Relaxed structures from a DFT study of O on C's site next to O on C's site in SiC (P63mc); 4H polytype, on the C site with 4 Si at 1.88 to 1.90 Å

They can include metastable forms, forms that only their symmetry keeps from distorting, and reference structures, such as a clean host or a free molecule. Many lattices were held, and may come from another functional. Learned potentials proposed many of the starting structures, and made any amorphous part.

A supercell with the defect (78 C, 2 O and 80 Si atoms), relaxed in r2SCAN:
160
Lattice="-6.1558 10.6622 0 7.6948 -2.6655 -10.0772 -12.3116 -5.3311 0" pbc="T T T"
Si -6.135 -5.341 -10.074
Si -3.055 -5.332 -10.074
Si -4.638 -2.629 -10.071
Si -9.108 -0.12 -10.057
Si 0.032 -0.004 -10.075
Si 3.099 0 -10.075
Si -10.718 2.627 -10.072
Si 4.594 2.648 -10.073
Si -1.522 2.679 -10.076
Si 0.048 5.327 -10.075
Si -7.52 2.773 -10.042
Si -6.782 -0.157 -9.876
C -6.152 -5.333 -8.184
C -3.076 -5.327 -8.189
C -7.71 -2.676 -8.174
C -4.626 -2.66 -8.189
C -1.549 -2.654 -8.2
C 1.543 -2.661 -8.189
C 4.625 -2.666 -8.188
C -3.105 0.02 -8.23
C 0 0 -8.189
C 3.081 -0.004 -8.186
C -4.626 2.636 -8.232
C -10.765 2.663 -8.184
C -7.687 2.67 -8.181
C -1.538 2.666 -8.19
C 1.531 2.659 -8.182
C -6.155 5.345 -8.201
C -3.077 5.332 -8.194
C -0.005 5.329 -8.185
C -9.28 -0.014 -8.13
C -6.19 -0.029 -8.105
Si -4.615 -6.222 -7.559
Si -6.166 -3.556 -7.553
Si -3.085 -3.548 -7.562
Si -0.006 -3.547 -7.568
Si -4.642 -0.887 -7.562
Si -1.544 -0.882 -7.57
Si 1.542 -0.887 -7.553
Si 4.619 -0.891 -7.553
Si -9.241 1.764 -7.556
Si -3.079 1.785 -7.569
Si 0 1.775 -7.552
Si -4.62 4.442 -7.582
Si -1.54 4.444 -7.559
Si -7.696 4.452 -7.556
Si -3.071 7.11 -7.557
Si 0.004 7.104 -7.554
Si -7.74 -0.904 -7.506
Si -6.162 1.756 -7.55
Si 3.068 1.768 -7.547
Si 1.517 4.439 -7.533
C -7.692 -6.221 -5.655
C -9.241 -3.563 -5.65
C -6.159 -3.552 -5.654
C -3.082 -3.552 -5.667
C -4.614 -0.888 -5.663
C -1.545 -0.886 -5.674
C 1.538 -0.892 -5.664
C -12.312 1.774 -5.655
C -9.231 1.776 -5.657
C -6.155 1.78 -5.659
C -3.082 1.776 -5.674
C -0.004 1.771 -5.658
C -10.773 4.444 -5.661
C -7.7 4.442 -5.669
C -4.62 4.436 -5.684
C -1.544 4.439 -5.665
C -6.172 7.101 -5.692
C -3.071 7.108 -5.66
C -10.79 -0.899 -5.637
C -7.712 -0.897 -5.624
Si -6.161 5.328 -5.056
Si -4.63 7.984 -5.066
Si -9.234 -5.344 -5.02
Si -6.157 -5.33 -5.039
Si -7.704 -2.668 -5.028
Si -4.616 -2.661 -5.038
Si -1.539 -2.667 -5.046
Si -9.247 -0.004 -5.028
Si -6.159 -0.001 -5.039
Si -3.079 0.001 -5.04
Si 0.003 -0.005 -5.036
Si -13.848 2.673 -5.015
Si -10.769 2.664 -5.049
Si -7.693 2.666 -5.042
Si -4.617 2.665 -5.042
Si -1.54 2.663 -5.04
Si 1.534 2.656 -5.024
Si -9.233 5.334 -5.043
Si -3.079 5.329 -5.044
Si -0.009 5.326 -5.029
C -7.693 -2.654 -3.151
C -6.149 0.008 -3.151
C -3.066 0.001 -3.151
C -7.689 2.663 -3.154
C -4.607 2.667 -3.154
C -9.23 5.333 -3.153
C -6.163 5.314 -3.172
C -3.076 5.331 -3.157
C -7.692 7.994 -3.154
C -4.661 7.951 -3.222
C -9.224 -5.345 -3.133
C -10.771 -2.673 -3.134
C -4.611 -2.66 -3.148
C -12.321 0.001 -3.139
C -9.24 0.008 -3.141
C 0.014 -0.012 -3.146
C -13.836 2.683 -3.099
C -10.764 2.67 -3.148
C -1.533 2.66 -3.15
C -12.307 5.338 -3.128
Si -12.279 3.568 -2.571
Si -10.752 -4.459 -2.512
Si -7.699 -4.418 -2.524
Si -12.309 -1.779 -2.515
Si -9.234 -1.771 -2.52
Si -6.146 -1.764 -2.521
Si -3.063 -1.776 -2.52
Si -13.859 0.901 -2.504
Si -10.782 0.889 -2.527
Si -7.691 0.89 -2.52
Si -4.603 0.892 -2.52
Si -1.519 0.881 -2.516
Si -15.482 3.499 -2.494
Si -6.148 3.549 -2.524
Si -9.211 3.56 -2.527
Si -3.067 3.554 -2.518
Si -10.757 6.231 -2.516
Si -7.684 6.218 -2.526
Si -4.632 6.202 -2.537
Si -6.136 8.863 -2.516
O -11.916 3.704 -0.791
C -4.649 6.138 -0.652
C -13.775 6.385 -0.65
C -10.695 -4.488 -0.616
C -12.298 -1.765 -0.619
C -9.232 -1.742 -0.626
C -6.113 -1.728 -0.628
C -13.877 0.922 -0.627
C -10.795 0.936 -0.634
C -7.686 0.893 -0.625
C -4.586 0.897 -0.625
C -1.491 0.874 -0.62
C -6.14 3.537 -0.626
C -3.054 3.539 -0.622
C -9.183 3.563 -0.629
C -10.763 6.223 -0.622
C -7.685 6.217 -0.628
C -9.198 8.883 -0.625
C -6.075 8.852 -0.617
O -14.203 4.085 -0.283
Si -7.657 -2.566 -0.007
Si -9.238 0.027 -0.004
Si -6.127 0.027 0
Si -3.046 -0.001 0
Si -10.679 2.679 -0.018
Si -6.163 5.309 0.001
Si -12.332 5.373 -0.028
Si -10.749 8.011 -0.003

A supercell with the defect (158 C, 2 O and 160 Si atoms), relaxed in r2SCAN:
320
Lattice="-6.1558 -10.6622 10.0772 6.1558 10.6622 10.0772 -12.3116 5.3311 10.0772" pbc="T T T"
C -0.001 -0.002 1.89
Si -1.54 -0.89 2.523
Si -0.002 1.774 2.52
C -3.071 -3.553 4.419
C -1.536 -0.889 4.421
C -3.079 1.771 4.418
C -0.001 1.775 4.419
Si -3.077 -5.331 5.039
Si -0.001 0.001 5.037
Si -4.615 2.661 5.042
Si -1.543 2.67 5.031
Si 1.539 2.666 5.039
Si -1.538 -2.657 5.062
Si -3.077 -0.011 5.054
Si 3.073 5.324 5.053
C -3.078 -5.328 6.924
C -4.664 -2.708 6.857
C -6.145 -0.009 6.933
C -3.069 -0.011 6.94
C 0.003 0.005 6.948
C -7.693 2.66 6.926
C -4.613 2.659 6.933
C -1.537 2.68 6.913
C 1.542 2.668 6.929
C 0.001 5.335 6.929
Si -4.638 -4.459 7.542
Si -1.545 0.916 7.55
Si -6.143 -1.799 7.562
Si -3.173 -1.829 7.583
Si -7.682 0.88 7.56
Si -4.598 0.873 7.562
Si -6.152 3.547 7.557
Si -3.077 3.56 7.554
Si 0.004 3.565 7.556
Si 1.541 6.224 7.561
C -4.657 -4.523 9.424
C -1.464 1.052 9.427
C 0.033 3.603 9.449
C -6.165 -7.129 9.452
C -7.698 -4.449 9.451
C -6.086 -1.81 9.459
C -4.541 0.836 9.458
C -7.661 0.873 9.456
C -9.223 3.547 9.455
C -6.138 3.536 9.453
C -3.074 3.579 9.45
C -4.622 6.234 9.453
C -1.539 6.232 9.453
C 1.551 6.236 9.454
C 3.082 8.889 9.453
O -1.893 -1.247 9.789
Si -4.62 -8.004 10.076
Si -6.174 -5.354 10.075
Si -3.109 -5.347 10.077
Si -4.495 -2.783 10.095
Si -7.659 -2.673 10.077
Si -9.215 -0.005 10.076
Si -6.109 -0.038 10.078
Si -0.022 0.038 10.051
Si -2.906 0.105 10.112
Si -10.768 2.664 10.078
Si -7.682 2.653 10.077
Si -4.589 2.652 10.078
Si 1.547 2.678 10.077
Si -1.505 2.762 10.076
Si -12.311 5.328 10.077
Si -9.23 5.327 10.077
Si -6.149 5.324 10.077
Si -3.082 5.35 10.078
Si 0.015 5.36 10.075
Si -1.543 8.008 10.076
Si 1.545 8.005 10.078
Si -2.168 -2.823 10.277
C -7.698 -8.001 11.968
C -4.62 -8.003 11.967
C -9.237 -5.332 11.966
C -6.165 -5.336 11.969
C -3.093 -5.342 11.975
C -10.775 -2.665 11.966
C -7.704 -2.668 11.967
C -4.664 -2.677 12.021
C -1.573 -2.696 12.048
C -9.23 0 11.967
C -6.15 -0.003 11.966
C -3.071 0.003 11.973
C -10.772 2.666 11.969
C -7.692 2.664 11.966
C -4.612 2.665 11.965
C -1.537 2.678 11.963
C 1.539 2.664 11.962
C -9.233 5.33 11.967
C -6.154 5.33 11.965
C -3.078 5.336 11.965
C 0.001 5.334 11.96
C -7.694 7.996 11.967
C -4.619 8.001 11.966
C -1.544 8.002 11.96
C 1.54 7.997 11.967
C 4.619 7.997 11.966
C 3.078 10.661 11.966
Si -9.235 -8.889 12.601
Si -7.698 -6.221 12.597
Si -4.627 -6.226 12.6
Si -9.237 -3.553 12.595
Si -6.178 -3.555 12.615
Si -3.123 -3.571 12.648
Si -10.771 -0.888 12.597
Si -7.691 -0.892 12.595
Si -4.626 -0.902 12.599
Si -1.546 -0.911 12.606
Si -12.312 1.777 12.599
Si -9.232 1.776 12.595
Si -6.153 1.773 12.594
Si -3.077 1.784 12.604
Si -0.003 1.773 12.578
Si -10.773 4.443 12.596
Si -7.694 4.442 12.596
Si -4.616 4.444 12.596
Si 1.539 4.445 12.596
Si -1.538 4.451 12.6
Si -9.234 7.109 12.596
Si -6.156 7.109 12.597
Si -3.079 7.113 12.598
Si -0.006 7.108 12.588
Si 3.083 7.109 12.6
Si -1.539 9.776 12.597
Si 1.54 9.774 12.598
C -10.773 -6.222 14.494
C -7.699 -6.219 14.49
C -4.623 -6.223 14.498
C -12.312 -3.556 14.493
C -9.238 -3.553 14.492
C -6.171 -3.561 14.51
C -3.094 -3.567 14.532
C -13.85 -0.89 14.491
C -10.773 -0.888 14.493
C -7.694 -0.89 14.493
C -4.614 -0.888 14.497
C -1.538 -0.888 14.497
C -12.313 1.778 14.497
C -9.231 1.777 14.492
C -6.153 1.776 14.489
C -3.077 1.778 14.493
C 0 1.769 14.477
C -10.772 4.444 14.495
C -7.694 4.442 14.491
C -4.617 4.442 14.491
C -1.543 4.44 14.488
C 1.538 4.443 14.488
C -9.233 7.109 14.492
C -6.155 7.108 14.492
C -3.08 7.109 14.492
C -0.014 7.1 14.466
C -7.696 9.775 14.495
C -4.618 9.774 14.49
C -1.539 9.775 14.491
C 1.54 9.771 14.49
C 0 12.437 14.494
Si -12.31 -5.333 15.117
Si -9.235 -5.33 15.114
Si -6.161 -5.332 15.12
Si -13.85 -2.666 15.117
Si -10.774 -2.666 15.116
Si -7.7 -2.667 15.121
Si -4.628 -2.668 15.126
Si -1.543 -2.67 15.118
Si -12.314 0 15.117
Si -9.232 -0.002 15.113
Si -6.154 -0.001 15.115
Si -3.078 0 15.117
Si -0.002 -0.002 15.116
Si -10.771 2.664 15.105
Si -7.69 2.664 15.111
Si -4.617 2.666 15.115
Si -1.538 2.664 15.111
Si 1.538 2.665 15.111
Si -9.231 5.333 15.114
Si -6.154 5.331 15.115
Si -3.079 5.331 15.116
Si -0.006 5.33 15.107
Si -7.694 7.998 15.116
Si -4.616 7.997 15.117
Si -1.538 7.994 15.115
Si 1.525 7.985 15.091
Si -6.155 10.663 15.117
Si -3.078 10.663 15.113
Si 0.004 10.658 15.121
C -12.311 -5.334 17.006
C -9.235 -5.326 17.003
C -13.849 -2.666 17.005
C -10.776 -2.663 17.005
C -7.699 -2.661 17.009
C -4.621 -2.662 17.012
C -1.538 -2.665 17.007
C -12.319 0.005 17.007
C -9.236 0.003 17.004
C -6.157 0 17.005
C -3.078 -0.001 17.005
C -10.763 2.669 17.005
C -7.688 2.665 17
C -4.615 2.664 17.003
C -1.54 2.659 16.999
C 1.538 2.664 17
C -9.229 5.335 17.005
C -6.153 5.331 17.004
C -3.08 5.329 17.003
C -0.014 5.315 16.988
C -7.692 7.999 17.005
C -4.615 7.998 17.005
C -1.541 7.993 17.005
C -9.233 10.659 17.015
C -6.153 10.664 17.005
C -3.073 10.664 17.003
C -4.615 13.33 17.003
C -13.838 2.684 17.056
Si -13.849 -4.444 17.635
Si -10.774 -4.44 17.635
Si -7.695 -4.439 17.635
Si -15.389 -1.776 17.635
Si -12.315 -1.771 17.637
Si -9.238 -1.776 17.635
Si -6.157 -1.776 17.639
Si -3.078 -1.777 17.636
Si -13.861 0.902 17.649
Si -10.779 0.886 17.623
Si -7.693 0.888 17.633
Si -4.616 0.887 17.635
Si -1.54 0.886 17.635
Si -0.005 3.548 17.633
Si -12.279 3.566 17.584
Si -9.212 3.56 17.628
Si -6.148 3.555 17.634
Si -3.075 3.552 17.633
Si -10.76 6.23 17.639
Si -7.687 6.225 17.635
Si -4.614 6.221 17.635
Si -1.538 6.215 17.633
Si -9.229 8.886 17.64
Si -6.151 8.888 17.636
Si -3.072 8.884 17.636
Si -7.692 11.551 17.637
Si -4.611 11.552 17.635
Si -3.075 14.214 17.636
O -11.917 3.698 19.364
C -16.926 -4.45 19.53
C -13.843 -4.448 19.531
C -15.389 -1.793 19.531
C -9.243 -1.762 19.528
C -6.156 -1.773 19.532
C -12.32 -1.747 19.533
C -13.881 0.925 19.527
C -10.792 0.928 19.519
C -7.694 0.892 19.529
C -4.616 0.889 19.531
C -1.54 0.883 19.529
C -9.184 3.563 19.526
C -6.139 3.557 19.529
C -3.074 3.553 19.53
C -10.765 6.22 19.534
C -7.685 6.225 19.53
C -4.614 6.221 19.53
C -9.224 8.887 19.533
C -6.146 8.887 19.531
C -3.056 8.882 19.531
C -4.604 11.549 19.531
C -7.688 11.552 19.532
C -6.152 14.214 19.531
Si -10.679 2.673 20.136
Si -13.849 -2.665 20.155
Si -10.783 -2.65 20.155
Si -12.34 0.042 20.16
Si -9.236 0.011 20.153
Si -6.154 0 20.155
Si -3.076 -0.001 20.154
Si -7.663 2.665 20.156
Si -4.607 2.665 20.155
Si -1.54 2.657 20.155
Si -9.217 5.343 20.157
Si -6.147 5.334 20.155
Si -3.077 5.332 20.154
Si -7.685 8.001 20.156
Si -4.604 7.998 20.154
Si -9.228 10.667 20.155
Si -6.148 10.664 20.155
Si -7.692 13.329 20.154
C -12.319 0.006 22.042
C -9.24 0.005 22.039
C -6.157 0.001 22.043
C -10.798 2.683 22.001
C -7.693 2.667 22.042
C -4.617 2.664 22.044
C -12.32 5.299 22.002
C -9.23 5.333 22.042
C -6.155 5.331 22.044
C -7.693 7.997 22.043
C -9.232 10.662 22.043
C -6.154 10.663 22.044
Si -13.861 -0.888 22.676
Si -10.779 -0.885 22.673
Si -12.335 1.777 22.67
Si -9.239 1.781 22.661
Si -6.153 1.775 22.678
Si -10.772 4.449 22.664
Si -7.692 4.444 22.676
Si -4.615 4.441 22.676
Si -9.231 7.111 22.674
Si -6.155 7.109 22.675
Si -7.693 9.774 22.674
C -12.308 1.777 24.568
C -9.24 1.781 24.557
C -10.776 4.442 24.559
C -7.695 4.442 24.569
C -9.233 7.108 24.568
Si -10.777 2.666 25.192
Si -7.695 2.664 25.191
Si -9.234 5.331 25.191
C -12.31 5.331 27.081
C -9.233 5.329 27.08
Si -12.311 3.554 27.713
Si -10.771 6.219 27.712
